Relaxed structures: P4/mmm MnPd(001) on Fm-3m Au(110)

3 cells of MnPd(001) on 4 of Au(110), with [010] along [1-10]; the film is strained by +2.3% and −3.5% in the plane and +0.7% along its normal. The learned potential PET-MAD placed the film on the substrate, for up to three pairs of terminations. DFT then relaxed up to 6 Å on each side of the interface, with the rest of the substrate held and the rest of the film rigid, and the same atoms of each slab alone.

The interface (32 Au, 24 Mn and 24 Pd atoms), relaxed in r2SCAN+rVV10:
80
Lattice="-5.8147 0 0 -2.9074 -8.2232 0 0 0 38.4" pbc="T T F"
Au -7.262 -6.171 6.858
Au -4.355 -6.171 6.858
Au -4.355 -2.059 6.858
Au -1.447 -2.059 6.858
Au -5.81 -4.115 8.117
Au -2.903 -4.115 8.117
Au -5.81 -0.004 8.117
Au -2.903 -0.004 8.117
Au -7.264 -6.169 9.701
Au -4.357 -6.169 9.701
Au -4.357 -2.057 9.701
Au -1.45 -2.057 9.701
Au -5.813 -4.111 11.115
Au -2.906 -4.111 11.115
Au -5.813 0.001 11.115
Au -2.906 0.001 11.115
Au -7.298 -6.166 12.482
Au -4.391 -6.166 12.482
Au -4.327 -2.059 12.588
Au -1.42 -2.059 12.588
Au -5.776 -3.88 14.175
Au -2.868 -3.88 14.176
Au -2.846 -0.252 14.183
Au -5.753 -0.248 14.179
Au -7.187 -6.178 15.164
Au -4.28 -6.178 15.164
Au -4.263 -2.065 16.312
Au -1.356 -2.065 16.312
Au -5.758 -7.793 17.005
Au -2.851 -7.793 17.003
Au -5.707 -4.558 17
Au -2.8 -4.558 17.001
Mn -7.187 -6.177 18.779
Mn -4.28 -6.177 18.779
Mn -4.265 -3.385 18.889
Mn -1.357 -3.385 18.889
Mn -4.295 -0.746 18.889
Mn -1.388 -0.746 18.889
Pd -5.737 -7.54 20.652
Pd -2.829 -7.54 20.652
Pd -5.732 -4.815 20.652
Pd -2.824 -4.815 20.652
Pd -5.734 -2.066 20.695
Pd -2.827 -2.066 20.696
Mn -7.188 -6.178 22.488
Mn -4.281 -6.178 22.488
Mn -4.28 -3.44 22.5
Mn -1.373 -3.44 22.5
Mn -4.281 -0.693 22.5
Mn -1.373 -0.693 22.5
Pd -5.734 -7.548 24.304
Pd -2.827 -7.548 24.304
Pd -5.734 -4.807 24.304
Pd -2.827 -4.807 24.304
Pd -5.734 -2.066 24.304
Pd -2.827 -2.066 24.304
Mn -7.188 -6.178 26.116
Mn -4.28 -6.178 26.116
Mn -4.28 -3.437 26.116
Mn -1.373 -3.437 26.116
Mn -4.28 -0.696 26.116
Mn -1.373 -0.696 26.116
Pd -5.734 -7.548 27.928
Pd -2.827 -7.548 27.928
Pd -5.734 -4.807 27.928
Pd -2.827 -4.807 27.928
Pd -5.734 -2.066 27.928
Pd -2.827 -2.066 27.928
Mn -7.188 -6.178 29.74
Mn -4.28 -6.178 29.74
Mn -4.28 -3.437 29.74
Mn -1.373 -3.437 29.74
Mn -4.28 -0.696 29.74
Mn -1.373 -0.696 29.74
Pd -5.734 -7.548 31.552
Pd -2.827 -7.548 31.552
Pd -5.734 -4.807 31.552
Pd -2.827 -4.807 31.552
Pd -5.734 -2.066 31.552
Pd -2.827 -2.066 31.552

The strained slab of P4/mmm MnPd(001) alone (24 Mn and 24 Pd atoms), relaxed in r2SCAN+rVV10:
48
Lattice="-5.8147 0 0 -2.9074 -8.2232 0 0 0 25.92" pbc="T T F"
Mn -7.185 -6.169 6.619
Mn -4.278 -6.169 6.619
Mn -4.278 -3.428 6.619
Mn -1.37 -3.428 6.619
Mn -4.278 -0.687 6.619
Mn -1.37 -0.687 6.619
Pd -5.731 -7.54 8.404
Pd -2.824 -7.54 8.404
Pd -5.731 -4.799 8.404
Pd -2.824 -4.799 8.404
Pd -5.731 -2.058 8.404
Pd -2.824 -2.058 8.404
Mn -7.185 -6.169 10.245
Mn -4.277 -6.169 10.245
Mn -4.277 -3.428 10.245
Mn -1.37 -3.428 10.245
Mn -4.277 -0.687 10.245
Mn -1.37 -0.687 10.245
Pd -5.731 -7.54 12.054
Pd -2.824 -7.54 12.054
Pd -5.731 -4.799 12.054
Pd -2.824 -4.799 12.054
Pd -5.731 -2.058 12.054
Pd -2.824 -2.058 12.054
Mn -7.185 -6.169 13.866
Mn -4.277 -6.169 13.866
Mn -4.277 -3.428 13.866
Mn -1.37 -3.428 13.866
Mn -4.277 -0.687 13.866
Mn -1.37 -0.687 13.866
Pd -5.731 -7.54 15.678
Pd -2.824 -7.54 15.678
Pd -5.731 -4.799 15.678
Pd -2.824 -4.799 15.678
Pd -5.731 -2.058 15.678
Pd -2.824 -2.058 15.678
Mn -7.185 -6.169 17.49
Mn -4.277 -6.169 17.49
Mn -4.277 -3.428 17.49
Mn -1.37 -3.428 17.49
Mn -4.277 -0.687 17.49
Mn -1.37 -0.687 17.49
Pd -5.731 -7.54 19.302
Pd -2.824 -7.54 19.302
Pd -5.731 -4.799 19.302
Pd -2.824 -4.799 19.302
Pd -5.731 -2.058 19.302
Pd -2.824 -2.058 19.302
